Relaxed structures: Fm-3m Pt(111) on P42/mnm GeO2(110)

8 cells of Pt(111) on 3 of GeO2(110), with [10-1] along [001]; the film is strained by +3.3% and −3.2% in the plane and +0.0% along its normal. The learned potential PET-MAD placed the film on the substrate, for up to three pairs of terminations. DFT then relaxed up to 6 Å on each side of the interface, with the rest of the substrate held and the rest of the film rigid, and the same atoms of each slab alone.

The interface (Ge36O72Pt48), relaxed in r2SCAN+rVV10:
156
Lattice="2.8753 0 0 0 18.6658 0 0 0 44.8" pbc="T T F"
O 2.872 0.003 6.802
O 2.872 6.225 6.802
O 2.872 12.447 6.802
O 1.437 1.957 7.9
O 1.436 4.259 7.891
Ge 1.435 6.22 7.877
O 1.437 8.179 7.9
O 1.436 10.481 7.891
Ge 1.435 12.442 7.877
O 1.437 14.401 7.9
O 1.436 16.703 7.891
Ge 1.435 18.664 7.877
Ge 2.874 3.109 8.187
Ge 2.874 9.331 8.187
Ge 2.874 15.553 8.187
O 0 6.217 9.242
O 0 12.439 9.242
O 0 18.66 9.242
O 2.875 3.111 9.984
O 2.875 9.333 9.984
O 2.875 15.555 9.984
Ge 2.875 -0.001 11.115
Ge 2.875 6.221 11.115
Ge 2.875 12.443 11.115
O 1.437 1.223 11.168
Ge 1.437 3.11 11.223
O 1.438 4.997 11.172
O 1.437 7.445 11.168
Ge 1.437 9.332 11.223
O 1.438 11.219 11.172
O 1.437 13.667 11.168
Ge 1.437 15.553 11.223
O 1.438 17.441 11.172
O 0 3.111 12.38
O 0 9.333 12.38
O 0 15.555 12.38
O 0 0 13.071
O 0 6.222 13.071
O 0 12.444 13.071
Ge 1.438 0 14.281
O 1.438 1.901 14.281
Ge 0 3.111 14.281
O 1.438 4.321 14.281
Ge 1.438 6.222 14.281
O 1.438 8.123 14.281
Ge 0 9.333 14.281
O 1.438 10.543 14.281
Ge 1.438 12.444 14.281
O 1.438 14.345 14.281
Ge 0 15.555 14.281
O 1.438 16.765 14.281
O 0 0 15.491
O 0 6.222 15.491
O 0 12.444 15.491
O 0 3.111 16.182
O 0 9.333 16.182
O 0 15.555 16.182
Ge 0 0 17.392
O 1.438 1.21 17.392
Ge 1.438 3.111 17.392
O 1.438 5.012 17.392
Ge 0 6.222 17.392
O 1.438 7.432 17.392
Ge 1.438 9.333 17.392
O 1.438 11.234 17.392
Ge 0 12.444 17.392
O 1.438 13.654 17.392
Ge 1.438 15.555 17.392
O 1.438 17.456 17.392
O 0 3.111 18.602
O 0 9.333 18.602
O 0 15.555 18.602
O 0 0 19.293
O 0 6.222 19.293
O 0 12.444 19.293
Ge 1.433 0.011 20.526
O 1.437 1.909 20.504
Ge 0.001 3.114 20.495
O 1.44 4.316 20.48
Ge 1.443 6.21 20.532
O 1.434 8.139 20.512
Ge 2.871 9.333 20.483
O 1.432 10.569 20.478
Ge 1.436 12.446 20.458
O 1.432 14.323 20.468
Ge 2.87 15.554 20.484
O 1.431 16.745 20.514
O 2.865 0.003 21.727
O 0.012 6.207 21.738
O 2.871 12.452 21.704
O 0.023 3.132 22.391
O 2.84 9.432 22.364
O 0.015 15.457 22.37
O 1.452 7.458 23.53
Ge 2.867 12.445 23.522
O 1.406 17.435 23.518
O 1.405 1.196 23.595
Ge 1.476 3.096 23.601
Ge 1.367 9.316 23.575
Ge 1.476 15.581 23.583
O 1.489 5.016 23.697
Ge 0.042 6.244 23.74
O 1.406 11.271 23.703
O 1.451 13.622 23.744
Ge 2.831 18.653 23.701
O 2.765 9.369 24.737
O 0.068 15.565 24.748
O 0.063 3.06 24.801
Pt 2.242 18.441 26.234
Pt 0.405 6.621 26.289
Pt 0.515 2.074 26.689
Pt 2.24 9.035 26.722
Pt 0.584 16.111 26.709
Pt 1.888 4.449 26.785
Pt 0.629 11.473 26.766
Pt 2.024 13.733 26.822
Pt 0.579 0.559 28.82
Pt 2.05 7.512 28.866
Pt 1.958 16.923 28.851
Pt 2.011 2.865 29.022
Pt 0.589 5.223 28.97
Pt 0.679 9.828 28.99
Pt 0.585 14.562 29.044
Pt 2.075 12.18 29.064
Pt 0.562 17.619 31.114
Pt 2.006 1.244 31.198
Pt 0.586 3.594 31.241
Pt 2.047 5.934 31.171
Pt 0.616 8.234 31.209
Pt 2.067 10.571 31.226
Pt 0.623 12.948 31.249
Pt 2.029 15.316 31.225
Pt 0.601 1.993 33.446
Pt 2.038 4.326 33.446
Pt 0.601 6.66 33.446
Pt 2.038 8.993 33.446
Pt 0.601 11.326 33.446
Pt 2.038 13.659 33.446
Pt 0.601 15.993 33.446
Pt 2.038 18.326 33.446
Pt 0.605 0.392 35.691
Pt 2.043 2.725 35.691
Pt 0.605 5.059 35.691
Pt 2.043 7.392 35.691
Pt 0.605 9.725 35.691
Pt 2.043 12.058 35.691
Pt 0.605 14.391 35.691
Pt 2.043 16.725 35.691
Pt 2.047 1.124 37.97
Pt 0.61 3.457 37.97
Pt 2.047 5.79 37.97
Pt 0.61 8.124 37.97
Pt 2.047 10.457 37.97
Pt 0.61 12.79 37.97
Pt 2.047 15.123 37.97
Pt 0.61 17.456 37.97

The strained slab of Fm-3m Pt(111) alone (Pt48), relaxed in r2SCAN+rVV10:
48
Lattice="2.8753 0 0 0 18.6658 0 0 0 25.6" pbc="T T F"
Pt 0.581 2.138 7.156
Pt 2.018 4.474 7.162
Pt 0.578 6.807 7.157
Pt 2.013 9.137 7.159
Pt 0.578 11.472 7.16
Pt 2.016 13.805 7.159
Pt 0.579 16.139 7.155
Pt 2.018 18.472 7.152
Pt 0.578 0.517 9.435
Pt 2.012 2.849 9.438
Pt 0.576 5.183 9.439
Pt 2.017 7.517 9.439
Pt 0.579 9.85 9.439
Pt 2.014 12.184 9.439
Pt 0.576 14.518 9.438
Pt 2.015 16.851 9.436
Pt 2.013 1.232 11.68
Pt 0.575 3.564 11.68
Pt 2.014 5.897 11.68
Pt 0.578 8.23 11.68
Pt 2.015 10.565 11.68
Pt 0.577 12.898 11.68
Pt 2.013 15.232 11.68
Pt 0.576 17.565 11.678
Pt 0.58 1.949 13.924
Pt 2.018 4.282 13.924
Pt 0.58 6.615 13.924
Pt 2.018 8.949 13.924
Pt 0.58 11.282 13.924
Pt 2.018 13.615 13.924
Pt 0.58 15.948 13.924
Pt 2.018 18.282 13.924
Pt 0.585 0.348 16.168
Pt 2.022 2.681 16.168
Pt 0.585 5.014 16.168
Pt 2.022 7.348 16.168
Pt 0.585 9.681 16.168
Pt 2.022 12.014 16.168
Pt 0.585 14.347 16.168
Pt 2.022 16.68 16.168
Pt 2.027 1.08 18.448
Pt 0.589 3.413 18.448
Pt 2.027 5.746 18.448
Pt 0.589 8.079 18.448
Pt 2.027 10.413 18.448
Pt 0.589 12.746 18.448
Pt 2.027 15.079 18.448
Pt 0.589 17.412 18.448
